Relaxed point defects in AgAl3As2Te2 (P-4m2)

Each is one defect in a periodic cell, named by the atoms that it adds and removes. Nearby atoms may have rearranged, and its site needn't be the most stable one. Unless it was free, the lattice is the bulk crystal's, which may come from another functional.

One Te vacancy (Ag8Al24As16Te15, charge +2), relaxed in r2SCAN+rVV10:
63
Lattice="8.2464 8.2464 0 -8.2464 8.2464 0 0 0 12.3685" pbc="T T T"
Ag 4.143 4.171 0.009
Ag -4.109 8.216 0.007
Ag -0.097 5.144 0.684
Ag -0.104 15.484 0.684
Te -2.261 4.106 1.846
Te 2.123 4.136 1.829
Te -6.128 8.243 1.828
Te -2.019 8.224 1.787
Te 1.919 8.236 1.829
Te 5.974 8.264 1.845
Te -2.014 12.4 1.784
Te 1.923 12.388 1.83
Al -2.051 2.062 3.44
Al -6.138 6.19 3.445
Al -2.061 6.174 3.425
Al 2.109 6.189 3.445
Al 6.184 6.199 3.426
Al -6.156 10.312 3.421
Al -1.987 10.313 3.371
Al 2.053 10.311 3.407
As 0.024 2.064 4.764
As -4.096 6.193 4.827
As 0.017 6.18 4.794
As 4.15 6.179 4.829
As -4.062 10.311 4.753
As 0.02 10.311 4.815
As 4.114 10.311 4.786
As 0.017 14.442 4.794
Al 0.021 4.107 6.123
Al -8.222 8.268 6.125
Al -4.047 8.265 6.149
Al 0.018 8.242 6.177
Al 4.095 8.254 6.157
Al -4.051 12.354 6.154
Al 0.016 12.38 6.177
Al 4.095 12.367 6.159
As -2.044 4.143 7.503
As 2.089 4.144 7.501
As -6.152 8.234 7.501
As 6.203 8.233 7.501
As -2.021 8.26 7.591
As 2.06 8.254 7.587
As -2.022 12.363 7.591
As 2.058 12.368 7.586
Al -5.757 10.313 8.644
Al 5.824 10.311 8.662
Al -6.115 6.192 8.922
Al -2.059 6.181 8.922
Al 2.133 6.185 8.922
Al 6.186 6.196 8.921
Al -1.991 10.312 8.983
Al 2.039 10.311 8.974
Te 0.039 5.743 10.422
Te 0.036 14.88 10.423
Te -4.087 6.188 10.538
Te 4.16 6.193 10.539
Te -4.107 10.317 10.582
Te 4.149 10.316 10.582
Te 0.025 10.31 10.673
Ag -0.089 7.919 12.137
Ag -0.078 12.703 12.135
Ag 3.889 8.22 12.357
Ag 3.9 12.413 12.362

One Te vacancy (Ag8Al24As16Te15, charge -2), relaxed in r2SCAN+rVV10:
63
Lattice="8.2464 8.2464 0 -8.2464 8.2464 0 0 0 12.3685" pbc="T T T"
Ag 3.908 4.045 0.023
Ag -0.038 8.118 0
Ag -4.333 8.337 0.019
Te -1.907 4.106 1.782
Te -2.129 8.246 1.797
Te 2.12 8.248 1.807
Te 6.338 8.267 1.785
Te -2.127 12.376 1.794
Te 2.116 12.373 1.809
Te 1.901 4.135 1.869
Te -6.335 8.243 1.868
Al -1.992 2.065 3.426
Al -2.012 6.168 3.402
Al -2.019 10.312 3.413
Al 2.124 10.31 3.431
Al -2.012 14.451 3.404
Al -6.101 6.185 3.454
Al 2.146 6.192 3.455
Al -6.142 10.312 3.457
As -4.032 6.129 4.849
As 0.04 6.242 4.791
As -4.057 10.311 4.824
As 0.044 10.312 4.806
As 4.183 10.311 4.837
As 0.04 14.381 4.793
As 0.04 2.066 4.859
As 4.215 6.247 4.85
Al 0.029 4.185 6.186
Al -4.054 8.222 6.194
Al 0.029 8.265 6.223
Al -4.054 12.4 6.194
Al 0.029 12.358 6.224
Al 0.03 16.439 6.187
Al -4.027 4.079 6.306
Al 4.218 8.297 6.307
As 2.116 4.171 7.503
As -6.129 8.206 7.504
As -2.029 8.258 7.636
As 2.07 8.259 7.63
As -2.03 12.364 7.636
As 2.071 12.363 7.629
As -1.934 4.061 7.686
As 6.313 8.316 7.686
Al 1.556 2.066 8.788
Al -6.136 6.224 8.962
Al -2.007 6.16 8.979
Al 2.108 6.152 8.962
Al -2.232 10.311 9.047
Al -2.007 14.463 8.979
Al 2.03 10.312 9.055
Al -1.155 2.066 9.218
Te 4.253 10.316 10.372
Te -4.485 10.314 10.452
Te 0.045 5.935 10.648
Te -4.077 6.186 10.605
Te 4.169 6.191 10.604
Te -0.103 10.31 10.645
Te 0.047 14.693 10.646
Ag -0.915 3.409 11.492
Ag 7.325 8.97 11.493
Ag 4.22 8.427 12.357
Ag 4.215 12.2 12.362
Ag -0.04 12.508 12.36

One Te vacancy (Ag8Al24As16Te15, charge +1, atomic moments summing to 0.3 μB), relaxed in r2SCAN+rVV10:
63
Lattice="8.2464 8.2464 0 -8.2464 8.2464 0 0 0 12.3685" pbc="T T T"
Ag 4.141 4.191 0.021
Ag -4.111 8.195 0.023
Ag -0.1 5.212 0.713
Ag -0.106 15.41 0.717
Te -2.254 4.102 1.84
Te 2.113 4.141 1.833
Te -6.14 8.237 1.834
Te -2.017 8.221 1.791
Te 1.926 8.235 1.829
Te 5.986 8.273 1.843
Te -2.014 12.404 1.788
Te 1.927 12.388 1.831
Al -2.049 2.065 3.448
Al -2.074 6.171 3.429
Al 6.173 6.202 3.43
Al -6.166 10.312 3.422
Al -2.006 10.314 3.376
Al 2.049 10.311 3.412
Al -6.133 6.189 3.458
Al 2.114 6.189 3.458
As -4.079 10.311 4.746
As 0.02 2.065 4.778
As -4.095 6.209 4.841
As 0.008 6.185 4.787
As 4.152 6.167 4.841
As 0.009 10.311 4.817
As 4.112 10.311 4.789
As 0.007 14.438 4.787
Al 0.029 4.122 6.134
Al -8.216 8.255 6.134
Al 0.007 8.239 6.185
Al 4.1 8.249 6.157
Al -4.087 8.295 6.19
Al -4.088 12.327 6.191
Al 0.005 12.384 6.186
Al 4.099 12.373 6.156
As -2.046 4.151 7.5
As 2.066 4.167 7.51
As -6.18 8.208 7.51
As 6.202 8.226 7.499
As -2.03 8.255 7.595
As 2.061 8.265 7.582
As -2.032 12.368 7.596
As 2.059 12.358 7.582
Al -5.343 10.311 8.389
Al 5.797 10.312 8.624
Al -6.137 6.186 8.906
Al -2.056 6.183 8.923
Al 2.112 6.19 8.905
Al 6.191 6.194 8.923
Al -2.077 10.311 8.991
Al 2.043 10.311 8.974
Te 0.034 5.753 10.435
Te 0.031 14.869 10.439
Te -4.102 6.188 10.525
Te 4.146 6.194 10.524
Te 0.011 10.308 10.639
Te 4.155 10.314 10.579
Te -4.107 10.315 10.651
Ag -0.086 7.952 12.131
Ag -0.078 12.667 12.129
Ag 3.902 8.207 12.355
Ag 3.904 12.422 12.357

One As vacancy (Ag8Al24As15Te16, charge -3), loosely relaxed in r2SCAN+rVV10:
63
Lattice="8.2464 8.2464 0 -8.2464 8.2464 0 0 0 12.3685" pbc="T T T"
Ag -3.949 4.14 0.034
Ag -0.058 8.225 0.03
Ag 4.292 8.242 0.042
Ag -0.049 12.39 0.031
Ag -0.171 4.131 0.102
Ag 8.07 8.238 0.105
Te -2.158 8.256 1.771
Te 2.112 8.259 1.764
Te -2.153 12.368 1.769
Te 2.123 12.356 1.763
Te 1.984 4.026 1.929
Te -6.263 8.338 1.925
Te -2.039 3.95 2.096
Te 6.211 8.427 2.106
Al -6.161 6.191 3.376
Al -2.034 6.184 3.387
Al 2.085 6.177 3.377
Al -2.077 10.313 3.418
Al 2.2 10.307 3.436
Al -2.035 14.434 3.391
Al 1.643 2.057 3.917
Al -1.349 2.057 4.33
As 0.056 10.309 4.737
As -4.107 6.189 4.792
As 4.139 6.181 4.794
As 0.026 6.254 4.756
As -4.14 10.31 4.775
As 4.255 10.308 4.812
As 0.027 14.362 4.757
Al -0.054 0.183 5.741
Al -0.056 3.939 5.743
Al -4.094 4.107 6.183
Al -4.123 8.272 6.159
Al 0.023 8.269 6.15
Al 4.152 8.263 6.185
Al -4.123 12.345 6.163
Al 0.022 12.347 6.151
As 1.968 4.091 7.414
As -6.278 8.281 7.414
As -1.984 4.149 7.486
As -2.044 8.249 7.545
As 6.261 8.218 7.487
As -2.043 12.366 7.549
As 2.068 8.243 7.565
As 2.068 12.374 7.564
Al -2 2.06 8.833
Al 2.017 2.062 8.835
Al 2.014 6.13 8.872
Al -6.234 6.243 8.87
Al -2.058 6.164 8.905
Al 6.186 6.205 8.91
Al -2.05 10.307 8.92
Al 2.102 10.309 8.95
Te 0.013 2.061 10.536
Te -4.149 6.208 10.504
Te 4.096 6.168 10.512
Te -4.159 10.309 10.471
Te 0.019 10.306 10.548
Te 4.213 10.31 10.521
Te -0.008 6.154 10.55
Te -0.008 14.463 10.552
Ag 3.893 4.108 12.363
Ag -4.353 8.264 12.361

One As vacancy (Ag8Al24As15Te16, charge +1), loosely relaxed in r2SCAN+rVV10:
63
Lattice="8.2464 8.2464 0 -8.2464 8.2464 0 0 0 12.3685" pbc="T T T"
Ag 0.053 8.226 0.007
Ag -4.341 8.611 0.262
Ag -4.376 12.015 0.279
Te 2.175 8.227 1.754
Te -2.027 8.361 1.781
Te -2.073 12.411 1.815
Te 2.054 12.362 1.788
Te 1.699 4.03 1.944
Te -2.161 4.117 1.928
Te -6.542 8.269 1.853
Te 6.164 8.51 2.188
Al -4.994 10.263 2.487
Al -6.125 6.183 3.387
Al 2.08 6.19 3.4
Al -2.051 6.26 3.38
Al 2.245 10.297 3.388
Al 6.173 6.238 3.452
Al -1.792 10.366 3.475
Al -1.691 2.379 3.936
As -3.923 10.303 4.693
As -4.105 6.188 4.775
As -0.007 6.205 4.757
As 4.111 6.178 4.799
As 0.218 10.286 4.829
As 0.029 14.344 4.764
As 4.215 10.35 4.858
Al -0.218 3.978 5.908
Al 4.078 4.093 6.111
Al -4.094 8.251 6.091
Al 0.035 8.216 6.204
Al 4.102 8.256 6.166
Al 0.035 12.329 6.232
Al 4.079 12.39 6.226
Al -0.03 16.155 6.375
As 1.923 4.044 7.365
As -6.159 8.27 7.514
As -2.069 8.257 7.529
As -2.099 12.343 7.516
As -2.093 4.161 7.561
As 2.083 8.211 7.597
As 6.134 8.226 7.599
As 2.061 12.398 7.652
Al -2.075 2.102 8.929
Al 1.995 2.094 8.871
Al 2.043 6.085 8.878
Al -2.051 10.304 8.912
Al -6.159 6.226 9.006
Al -2.089 6.221 8.95
Al 2.074 10.286 8.974
Al -2.122 14.357 8.972
Te -0.017 2.045 10.53
Te 0.003 6.194 10.512
Te -4.167 10.323 10.453
Te -0.013 10.301 10.544
Te -0.035 14.452 10.548
Te 4.072 6.001 10.605
Te -4.112 6.373 10.646
Te 4.144 10.283 10.58
Ag -0.319 4.145 12.287
Ag -4.164 4.198 12.293
Ag 4.346 8.145 12.343
Ag 7.688 8.233 12.333
Ag -0.04 12.374 12.349

One As vacancy (Ag8Al24As15Te16, charge -1), relaxed in r2SCAN+rVV10:
63
Lattice="8.2464 8.2464 0 -8.2464 8.2464 0 0 0 12.3685" pbc="T T T"
Ag -3.961 4.237 0.02
Ag 0.027 12.387 0.017
Ag -0.259 4.1 0.12
Ag -8.184 8.272 0.102
Ag -4.473 8.263 0.119
Te 2.027 8.366 1.732
Te -2.085 12.27 1.749
Te 2.03 4.227 1.777
Te -2.204 8.122 1.792
Te 6.151 8.184 1.843
Te 2.156 12.515 1.796
Te -2.026 3.804 2.192
Te -6.344 8.574 2.207
Al 2.106 6.295 3.339
Al -2.075 10.24 3.389
Al 2.122 10.386 3.385
Al -2.066 14.33 3.365
Al -2.032 6.093 3.461
Al -6.193 6.291 3.484
Al 1.86 2.546 3.849
Al 6.457 9.863 3.918
As 0.074 6.235 4.747
As 0.025 10.31 4.737
As -4.11 6.188 4.835
As 4.135 6.178 4.786
As 4.124 10.235 4.829
As -4.084 10.376 4.82
As -0.046 14.376 4.787
Al 0.375 3.967 5.776
Al 7.917 8.373 5.861
Al -4.048 4.073 6.16
Al 4.066 8.209 6.226
Al -4.162 8.295 6.158
Al 0.02 8.262 6.155
Al 0.022 12.338 6.18
Al -4.032 12.39 6.226
As -1.832 4.023 7.319
As -6.367 8.335 7.345
As -2.059 8.237 7.513
As 2.105 12.364 7.533
As 2.126 4.136 7.554
As 2.023 8.239 7.614
As 6.135 8.202 7.585
As -1.993 12.356 7.625
Al -1.979 6.091 8.776
Al -6.217 6.253 8.807
Al -2.001 2.069 8.86
Al 2.031 2.051 8.868
Al 2.051 6.165 8.963
Al -2.042 10.259 8.957
Al 2.086 10.33 8.958
Al -2.018 14.424 8.988
Te -4.084 6.239 10.386
Te 0.014 2.065 10.545
Te -0.035 6.113 10.542
Te -4.16 10.229 10.509
Te 4.2 10.396 10.516
Te 4.138 6.18 10.564
Te 0.022 10.293 10.573
Te 0.078 14.476 10.567
Ag 4.045 4.052 12.313
Ag 4.105 8.308 12.321
Ag -0.148 8.189 12.367

One As vacancy (Ag8Al24As15Te16, charge -2, atomic moments summing to 0.4 μB), relaxed in r2SCAN+rVV10:
63
Lattice="8.2464 8.2464 0 -8.2464 8.2464 0 0 0 12.3685" pbc="T T T"
Ag -3.951 4.176 0.023
Ag -0.076 8.207 0.009
Ag 4.231 8.256 0.005
Ag 0.008 12.389 0.022
Ag -0.254 4.121 0.113
Ag -4.381 8.242 0.051
Ag 8.154 8.265 0.117
Te 2.092 8.322 1.746
Te 2.019 4.159 1.801
Te -2.158 8.198 1.778
Te -2.097 12.338 1.768
Te 2.15 12.447 1.789
Te 6.187 8.357 2.04
Te -6.288 8.47 2.045
Te -2.047 3.885 2.157
Al -2.032 6.151 3.424
Al 2.095 6.242 3.352
Al -6.176 6.262 3.433
Al -2.057 10.283 3.401
Al 2.183 10.351 3.414
Al -2.048 14.399 3.395
Al 1.783 2.353 3.819
Al -1.519 1.898 4.186
As 0.051 6.215 4.746
As 0.056 10.298 4.74
As -4.109 6.194 4.815
As 4.131 6.179 4.793
As -4.104 10.344 4.784
As 4.207 10.279 4.838
As -0.004 14.366 4.784
Al 0.12 3.857 5.665
Al 8.034 8.374 5.86
Al 0.019 8.243 6.148
Al -4.08 4.098 6.187
Al 4.099 8.234 6.209
Al -4.155 8.286 6.154
Al 0.024 12.333 6.168
Al -4.093 12.362 6.19
As -1.91 4.085 7.394
As 2.009 4.087 7.443
As -6.325 8.303 7.395
As -2.06 8.241 7.521
As 2.036 8.231 7.591
As 6.178 8.204 7.556
As -2.027 12.357 7.579
As 2.079 12.369 7.563
Al -2.031 6.125 8.837
Al -2.008 2.073 8.852
Al 2.017 2.061 8.854
Al 2.009 6.118 8.893
Al -6.234 6.247 8.854
Al -2.051 10.28 8.93
Al 2.087 10.311 8.958
Al -2.05 14.423 8.953
Te 0.007 2.066 10.545
Te -0.032 6.134 10.542
Te -4.122 6.218 10.455
Te 4.096 6.167 10.523
Te -4.159 10.265 10.483
Te 4.2 10.34 10.523
Te 0.013 10.302 10.558
Te 0.018 14.477 10.568
Ag 4.026 4.077 12.327

One As vacancy (Ag8Al24As15Te16, charge -4, atomic moments summing to 0.4 μB), relaxed in r2SCAN+rVV10:
63
Lattice="8.2464 8.2464 0 -8.2464 8.2464 0 0 0 12.3685" pbc="T T T"
Ag -4.029 4.138 0.02
Ag 3.905 4.127 0.032
Ag -4.346 8.248 0.029
Ag -0.072 8.233 0.028
Ag 4.217 8.241 0.016
Ag -0.065 12.38 0.028
Ag -0.134 4.155 0.093
Ag 8.106 8.217 0.089
Te -2.148 8.263 1.803
Te 2.078 8.262 1.787
Te -2.142 12.354 1.803
Te 2.081 12.356 1.792
Te 1.976 4.023 1.938
Te -6.275 8.346 1.935
Te -2.083 3.999 2.004
Te 6.162 8.372 2.004
Al -6.182 6.207 3.387
Al -2.029 6.167 3.389
Al 2.065 6.166 3.386
Al -2.028 14.449 3.39
Al -2.115 10.309 3.468
Al 2.179 10.307 3.459
Al 1.451 2.062 3.978
Al -1.28 2.061 4.171
As -4.109 6.191 4.791
As 0.02 6.193 4.789
As 4.138 6.179 4.79
As -4.216 10.308 4.765
As 0.034 10.307 4.759
As 4.276 10.308 4.763
As 0.02 14.423 4.79
Al 0.013 0.31 5.781
Al 0.013 3.812 5.78
Al 0.025 8.243 6.141
Al 0.023 12.372 6.141
Al -4.074 4.092 6.157
Al -4.13 8.28 6.162
Al 4.172 8.277 6.157
Al -4.128 12.336 6.162
As -1.966 4.134 7.468
As 2.005 4.109 7.473
As -2.041 8.246 7.542
As 2.085 8.242 7.547
As 6.28 8.235 7.467
As -6.242 8.26 7.474
As -2.041 12.37 7.544
As 2.084 12.375 7.544
Al -1.994 2.061 8.829
Al 2.05 2.062 8.866
Al 2.052 6.145 8.887
Al -6.196 6.224 8.888
Al -2.051 6.151 8.887
Al 6.195 6.22 8.889
Al -2.049 10.308 8.915
Al 2.109 10.309 8.918
Te 0.016 2.062 10.545
Te -4.121 6.208 10.519
Te 0.002 6.173 10.535
Te 4.126 6.166 10.521
Te -4.126 10.311 10.513
Te 0.033 10.307 10.53
Te 4.201 10.312 10.503
Te 0.001 14.443 10.537

One Ag vacancy (Ag7Al24As16Te16, charge -1), loosely relaxed in r2SCAN+rVV10:
63
Lattice="8.2464 8.2464 0 -8.2464 8.2464 0 0 0 12.3685" pbc="T T T"
Ag -0.084 8.25 0.003
Ag -4.327 8.247 0.052
Ag 4.187 8.245 0.077
Te 6.365 8.248 1.729
Te -2.091 4.116 1.814
Te 2.015 4.115 1.828
Te -6.382 8.248 1.801
Te -2.142 8.249 1.805
Te 2.058 8.248 1.8
Te -2.09 12.38 1.814
Te 2.014 12.38 1.829
Al -6.163 6.225 3.415
Al -2.046 6.181 3.412
Al 2.086 6.186 3.416
Al 6.21 6.241 3.382
Al -6.164 10.271 3.415
Al -2.045 10.316 3.412
Al 2.086 10.309 3.416
Al 6.21 10.255 3.381
As 0.012 2.069 4.802
As -4.102 6.19 4.801
As 0.017 6.193 4.793
As 4.151 6.194 4.786
As -4.102 10.308 4.801
As 0.017 10.304 4.793
As 4.151 10.302 4.787
As 0.013 14.427 4.802
Al -4.101 4.12 6.176
Al 0.013 4.128 6.178
Al -8.231 8.248 6.179
Al -4.107 8.249 6.191
Al 0.015 8.248 6.182
Al 4.143 8.248 6.181
Al -4.102 12.377 6.177
Al 0.012 12.368 6.179
As -2.044 4.122 7.57
As 2.076 4.126 7.56
As -6.171 8.248 7.563
As -2.041 8.248 7.573
As 2.075 8.248 7.564
As 6.199 8.249 7.562
As -2.045 12.374 7.57
As 2.077 12.371 7.559
Al 2.085 6.184 8.944
Al 2.086 10.313 8.944
Al -1.991 2.061 8.966
Al 2.031 2.068 8.961
Al -2.046 6.181 8.951
Al -2.046 10.314 8.951
Al -1.991 14.436 8.965
Al 2.031 14.427 8.961
Te -4.116 6.195 10.543
Te 4.154 6.204 10.54
Te -4.116 10.299 10.544
Te 4.154 10.289 10.54
Te 0.023 1.885 10.604
Te 0.023 6.157 10.561
Te 0.023 10.339 10.559
Te 0.022 14.611 10.604
Ag -0.074 4.007 12.308
Ag -0.074 12.489 12.307
Ag 4.043 4.131 12.36
Ag 4.04 12.362 12.36

One Al vacancy (Ag8Al23As16Te16, charge -3), loosely relaxed in r2SCAN+rVV10:
63
Lattice="8.2464 8.2464 0 -8.2464 8.2464 0 0 0 12.3685" pbc="T T T"
Ag -0.124 8.229 0.02
Ag 4.064 8.235 0.008
Ag -0.121 12.388 0.025
Ag 4.053 12.386 0.01
Ag 0.121 4.184 0.076
Ag 3.819 4.177 0.064
Ag -8.121 8.181 0.076
Ag -4.423 8.188 0.064
Te -2.08 4.115 1.809
Te -2.155 8.26 1.831
Te 2.011 8.255 1.818
Te 6.174 8.252 1.811
Te -2.157 12.357 1.827
Te 2.011 12.361 1.824
Te 2.002 3.968 2.016
Te -6.241 8.4 2.017
Al 2.077 6.115 3.345
Al -6.169 6.256 3.35
Al -2.042 6.183 3.418
Al 2.083 10.306 3.425
Al -2.043 14.43 3.418
Al -1.961 2.062 3.484
Al -2.116 10.31 3.515
As 0.143 2.063 4.686
As -4.205 10.309 4.727
As -4.113 6.185 4.793
As 0.027 6.188 4.795
As 4.132 6.185 4.793
As 0.027 10.307 4.8
As 4.148 10.308 4.785
As 0.025 14.43 4.796
Al 0.022 0.082 6.106
Al 0.022 4.044 6.105
Al -4.084 8.325 6.121
Al -4.082 12.294 6.12
Al -4.094 4.127 6.163
Al 0.014 8.241 6.174
Al 4.153 8.243 6.163
Al 0.013 12.376 6.173
As -2.028 4.123 7.544
As 2.087 4.116 7.536
As 6.218 8.247 7.544
As -6.161 8.256 7.537
As -2.046 8.245 7.564
As 2.086 8.245 7.553
As -2.044 12.373 7.565
As 2.085 12.371 7.552
Al -2.014 2.062 8.922
Al -6.165 6.205 8.91
Al -2.042 6.178 8.916
Al 2.083 6.165 8.912
Al -6.163 10.309 8.937
Al -2.061 10.309 8.943
Al 2.084 10.308 8.928
Al -2.041 14.439 8.919
Te -4.105 6.199 10.528
Te 0.019 6.176 10.526
Te 4.144 6.17 10.532
Te 0.024 10.309 10.547
Te 4.155 10.31 10.533
Te 0.02 14.437 10.529
Te 0.021 2.059 10.571
Te -4.106 10.306 10.58

One interstitial Te atom (Ag8Al24As16Te17, charge -2), relaxed in r2SCAN+rVV10:
65
Lattice="8.2464 8.2464 0 -8.2464 8.2464 0 0 0 12.3685" pbc="T T T"
Ag -0.15 4.834 0.551
Ag -0.148 15.655 0.688
Te -0.015 2.008 0.977
Te -2.064 12.309 1.845
Te -2.461 4.391 1.935
Te 2.205 4.441 1.937
Te -2.073 8.292 1.86
Te 1.904 8.306 1.886
Te 1.9 12.295 1.891
Te -5.998 7.899 1.954
Te 5.739 7.959 1.953
Al 1.798 2.047 3.068
Al -1.771 2.05 3.059
Al -2.051 6.295 3.542
Al -2.047 10.304 3.489
Al 2.116 10.299 3.513
Al -2.05 14.297 3.537
Al 2.217 6.353 3.585
Al 2.219 14.237 3.599
As -4.219 10.309 4.668
As 4.272 10.31 4.696
As 0.015 2.054 4.799
As 0.061 6.231 4.843
As 0.059 14.368 4.845
As 0.025 10.3 4.869
As -4.032 6.183 4.983
As 4.212 6.179 4.975
Al -8.21 8.239 6.147
Al 0.038 4.116 6.15
Al -4.086 8.324 6.151
Al 4.17 8.318 6.162
Al -4.09 12.294 6.151
Al 4.176 12.296 6.172
Al 0.027 8.256 6.252
Al 0.024 12.344 6.253
As -2.035 4.131 7.507
As 2.122 4.139 7.48
As -6.125 8.217 7.478
As 6.207 8.224 7.499
As -2.046 8.277 7.606
As 2.108 8.265 7.593
As -2.051 12.327 7.602
As 2.107 12.336 7.588
Al -1.958 2.049 8.789
Al -6.174 10.3 8.752
Al -6.121 6.195 8.891
Al -2.059 6.158 8.905
Al 2.125 6.158 8.898
Al 6.185 6.198 8.898
Al -2.015 10.307 9.027
Al 2.113 10.305 9.001
Te 0.07 2.158 10.221
Te 0.029 14.728 10.438
Te 0.029 6.085 10.474
Te -4.1 6.176 10.539
Te 4.152 6.171 10.542
Te -4.172 10.301 10.503
Te 4.248 10.306 10.5
Te 0.057 10.392 10.656
Ag -0.122 8.127 12.285
Ag -4.149 8.28 12.349
Ag 3.809 8.281 12.29
Ag 3.813 12.329 12.311
Ag -0.115 12.719 12.275
Ag -4.162 12.316 12.365

One interstitial Te atom (Ag8Al24As16Te17, charge -1, atomic moments summing to 0.6 μB), relaxed in r2SCAN+rVV10:
65
Lattice="8.2464 8.2464 0 -8.2464 8.2464 0 0 0 12.3685" pbc="T T T"
Ag -0.119 4.752 0.487
Ag -0.13 15.628 0.736
Te -0.071 1.964 1.173
Te -2.057 8.29 1.85
Te -2.041 12.31 1.843
Te -2.418 4.361 1.903
Te 2.241 4.37 1.88
Te -5.941 7.948 1.899
Te 5.732 7.965 1.928
Te 1.918 8.291 1.867
Te 1.927 12.303 1.872
Al -1.892 2.04 3.194
Al 1.862 2.041 3.165
Al -2.069 6.293 3.524
Al 2.167 6.308 3.54
Al -2.043 10.301 3.483
Al 2.093 10.295 3.492
Al -2.081 14.293 3.536
Al 2.173 14.27 3.561
As -4.2 10.311 4.698
As 4.231 10.311 4.725
As 0.006 2.054 4.828
As 0.04 6.214 4.825
As 0.036 14.389 4.826
As -4.067 6.19 4.944
As 4.165 6.174 4.946
As 0.022 10.301 4.86
Al 0.032 4.121 6.163
Al -8.214 8.237 6.163
Al 0.03 8.248 6.23
Al -4.094 8.315 6.164
Al 4.162 8.299 6.175
Al -4.098 12.307 6.168
Al 4.167 12.323 6.178
Al 0.027 12.356 6.23
As -2.039 4.135 7.513
As 2.108 4.143 7.497
As -6.139 8.226 7.5
As 6.207 8.234 7.511
As -2.039 8.271 7.588
As 2.099 8.263 7.587
As -2.042 12.345 7.585
As 2.099 12.351 7.579
Al -1.953 2.062 8.819
Al 2.053 2.064 8.785
Al -6.116 6.197 8.9
Al -2.045 6.167 8.903
Al 2.131 6.165 8.903
Al 6.2 6.201 8.901
Al -2.013 10.313 8.991
Al 2.1 10.312 8.98
Te 0.067 2.169 10.304
Te 0.04 6.146 10.489
Te -4.083 6.163 10.532
Te 4.165 6.165 10.535
Te -4.153 10.302 10.48
Te 4.227 10.306 10.487
Te 0.04 14.729 10.459
Te 0.044 10.42 10.628
Ag -0.109 8.197 12.278
Ag -4.071 8.275 12.296
Ag 3.8 8.272 12.257
Ag -4.086 12.308 12.331
Ag 3.84 12.319 12.301
Ag -0.095 12.711 12.273

One interstitial As atom (Ag8Al24As17Te16, charge +1), loosely relaxed in r2SCAN+rVV10:
65
Lattice="8.2464 8.2464 0 -8.2464 8.2464 0 0 0 12.3685" pbc="T T T"
Ag -0.037 4.078 0.024
Ag -4.055 8.232 0.04
Ag -0.09 8.262 0.009
Ag 4.076 12.302 0.023
Ag -0.042 12.405 0.041
Ag 4.111 4.121 0.06
Ag 7.971 8.162 0.236
Te 4.984 8.048 0.8
Te -2.062 4.145 1.848
Te 2.063 4.136 1.848
Te -6.137 8.266 1.82
Te 2.147 8.264 1.822
Te -1.998 8.295 1.887
Te 2.069 12.412 1.856
Te -2.047 12.462 1.882
As 6.769 8.325 2.503
Al -6.085 6.213 3.483
Al -1.966 6.19 3.465
Al 2.156 6.163 3.472
Al -6.085 10.337 3.469
Al -1.948 10.399 3.47
Al 2.172 10.382 3.467
Al -1.9 2.195 3.56
Al -1.894 14.45 3.57
As -4.019 6.225 4.838
As 0.091 6.211 4.831
As 4.216 6.216 4.833
As -4.017 10.329 4.825
As 0.108 10.325 4.83
As 4.226 10.343 4.837
As 0.149 2.117 4.91
As 0.156 14.421 4.924
Al -4.022 4.167 6.219
Al 0.1 4.165 6.239
Al -8.131 8.269 6.247
Al -4.037 8.281 6.224
Al 0.074 8.27 6.198
Al 4.208 8.275 6.205
Al -4.025 12.387 6.203
Al 0.112 12.368 6.239
As -1.967 4.147 7.607
As 2.151 4.108 7.569
As -6.082 8.284 7.627
As -1.976 8.273 7.593
As 2.13 8.284 7.553
As 6.272 8.275 7.572
As -1.967 12.386 7.587
As 2.156 12.448 7.581
Al 2.134 6.172 8.857
Al 2.149 10.39 8.88
Al -1.977 14.465 8.934
Al -1.964 2.07 8.965
Al -6.102 6.235 9.006
Al -2 6.216 8.963
Al -6.108 10.33 9.013
Al -1.995 10.328 8.962
Te 0.099 6.14 10.548
Te 4.151 6.096 10.474
Te 4.155 10.322 10.504
Te 0.099 10.373 10.549
Te 0.063 1.992 10.626
Te -4.03 6.159 10.603
Te -4.024 10.315 10.6
Te 0.047 14.481 10.602
Ag 2.38 8.203 11.126

One interstitial As atom (Ag8Al24As17Te16, charge +3), relaxed in r2SCAN+rVV10:
65
Lattice="8.2464 8.2464 0 -8.2464 8.2464 0 0 0 12.3685" pbc="T T T"
Ag -0.019 0.03 0.008
As 1.934 1.98 0.013
Ag 3.926 3.994 0.011
Ag -0.006 4.097 0.045
Ag 4.083 8.216 0.009
Ag 4.055 12.39 0.005
Te -2.095 4.113 1.801
Te -2.124 8.266 1.772
Te 2.029 8.277 1.804
Te 6.179 8.261 1.804
Te 2.009 12.348 1.802
Te -2.142 12.365 1.774
Te -6.131 8.195 1.944
Te 2.049 4.191 1.976
Al -2.059 2.067 3.423
Al -2.06 6.195 3.374
Al -2.025 10.316 3.403
Al 2.079 10.309 3.434
Al -2.06 14.426 3.38
Al 2.072 6.368 3.535
Al 2.061 14.234 3.549
Al -6.134 10.321 3.572
As -0.009 2.056 4.816
As -4.089 6.189 4.803
As -0.027 6.195 4.794
As 4.163 6.195 4.806
As -4.048 10.31 4.839
As 0.016 10.31 4.801
As 4.14 10.31 4.806
As -0.029 14.428 4.804
Al -4.115 4.119 6.182
Al 0.013 4.132 6.168
Al -8.234 8.239 6.185
Al -4.093 8.244 6.193
Al 0.02 8.249 6.178
Al 4.13 8.253 6.183
Al -4.087 12.381 6.185
Al 0.017 12.365 6.184
As 2.079 4.169 7.528
As -6.167 8.216 7.548
As -2.043 4.143 7.563
As -2.032 8.203 7.564
As 2.076 8.247 7.565
As 6.196 8.206 7.565
As -2.036 12.388 7.572
As 2.078 12.374 7.565
Al -6.127 10.324 8.799
Al -1.838 10.286 8.839
Al 6.003 10.295 8.811
Al 2.091 10.31 8.93
Al -6.162 6.174 8.953
Al -2.044 6.177 8.986
Al 2.084 6.201 8.953
Al -2.059 14.418 8.988
Te 0.002 2.092 10.44
Te -4.005 10.352 10.394
Te 4.124 6.143 10.594
Te -4.115 6.215 10.585
Te 0.028 6.155 10.571
Te 0.071 10.307 10.58
Te 4.134 10.305 10.579
Te 0.021 14.46 10.563
Ag -4.253 8.389 12.308
Ag -0.078 8.217 12.364
Ag -0.103 12.401 12.358
